Relaxed structures from a DFT study of the aqueous cleavage of the Al-O bond of AlF2(H2O)-OAl(OH)2(H2O) (a cluster model of Al2O3) by F⁻; 3 further explicit waters

They can include metastable forms and fragments. Learned potentials proposed many of the starting structures.

The reactants' complex (2 Al, 3 F, 12 H and 8 O atoms, charge -1, singlet), relaxed in B3LYP-D4 in a continuum of water:
25
pbc="F F F"
O -1.79 1.38 2.207
Al -0.654 1.289 0.883
O -0.71 2.718 -0.141
O 1.031 1.01 1.324
O -1.061 -0.211 -0.059
Al -1.695 -1.769 0.54
O -0.311 -2.672 1.104
F -2.535 -2.561 -0.707
F -2.795 -1.39 1.791
F 2.532 -1.435 -1.344
O 0.3 -0.314 -2.249
O 1.952 -1.375 0.935
O 0.634 2.406 -2.451
H -2.282 0.567 2.4
H -1.574 3.122 -0.304
H 1.646 -0.424 1.126
H 1.512 1.65 1.865
H -0.395 -3.57 1.452
H -0.541 -0.276 -0.941
H 1.16 -0.723 -1.982
H 0.498 0.644 -2.399
H 1.123 -1.941 1.037
H 2.252 -1.413 -0.188
H 0.158 2.587 -1.594
H 1.544 2.703 -2.303

The products' complex (2 Al, 3 F, 12 H and 8 O atoms, charge -1, singlet), relaxed in B3LYP-D4 in a continuum of water:
25
pbc="F F F"
O -0.096 1.726 -1.206
Al 1.481 1.11 -0.674
O 2.868 2.043 -1.198
O 1.306 1.278 1.085
O 1.605 -0.602 -1.147
Al -2.28 -0.31 1.187
O -0.512 -0.423 1.738
F -3.424 0.355 2.296
F -2.649 -0.616 -0.489
F -2.535 -1.983 1.67
O 0.907 -2.398 0.746
O -1.916 1.54 0.605
O -0.77 -1.451 -2.331
H -0.439 1.408 -2.053
H 3.185 1.922 -2.102
H 2.092 1.141 1.631
H 2.384 -0.869 -1.654
H -0.03 -1.272 1.497
H 0.167 0.314 1.543
H 1.247 -1.787 0.035
H 1.685 -2.644 1.269
H -1.705 2.184 1.299
H -1.206 1.646 -0.123
H 0.083 -1.153 -1.939
H -1.445 -1.16 -1.686

An intermediate (2 Al, 3 F, 12 H and 8 O atoms, charge -1, singlet), relaxed in B3LYP-D4 in a continuum of water:
25
pbc="F F F"
O 0.647 1.039 1.702
Al 1.514 0.286 0.361
O 2.202 1.429 -0.786
O 2.629 -0.9 1.019
O 0.19 -0.477 -0.578
Al -1.713 -0.848 -0.463
O -1.704 0.044 1.325
F -3.476 -0.969 -0.334
F -1.593 -1.492 -2.117
F -1.402 -2.415 0.366
O 0.869 -2.989 1.725
O -1.982 0.999 -1.193
O 0.035 2.591 -1.888
H 1.018 0.964 2.591
H 2.935 1.995 -0.508
H 3.324 -1.242 0.439
H 0.459 -0.807 -1.449
H -1.936 -0.574 2.035
H -0.819 0.461 1.591
H 0.061 -2.758 1.215
H 1.522 -2.294 1.486
H -2.605 1.562 -0.711
H -1.2 1.577 -1.438
H 0.134 2.599 -2.852
H 0.89 2.219 -1.537

A reactant or product on its own (2 Al, 2 F, 6 H and 5 O atoms, singlet), relaxed in B3LYP-D4 in a continuum of water:
15
pbc="F F F"
O 0.246 2.043 1.744
Al 0.892 0.7 0.873
O 0.935 1.002 -0.944
O 2.445 0.309 1.514
O -0.216 -0.752 0.807
Al -1.362 -1.384 -0.453
O -0.749 -0.586 -1.889
F -1.219 -3.07 -0.473
F -2.95 -0.953 -0.053
H -0.648 2.347 1.539
H 0.955 1.908 -1.293
H -0.199 -1.282 1.624
H 2.963 -0.393 1.098
H -1.347 -0.319 -2.601
H 0.253 0.431 -1.492

A reactant or product on its own (1 Al, 3 F, 2 H and 1 O atoms, singlet), relaxed in B3LYP-D4 in a continuum of water:
7
pbc="F F F"
O 0.142 -0.072 -1.092
Al -0.012 0.115 0.74
F 0.193 1.76 1.028
F 1.231 -0.849 1.337
F -1.541 -0.418 1.203
H 0.45 -0.903 -1.499
H -0.463 0.367 -1.717
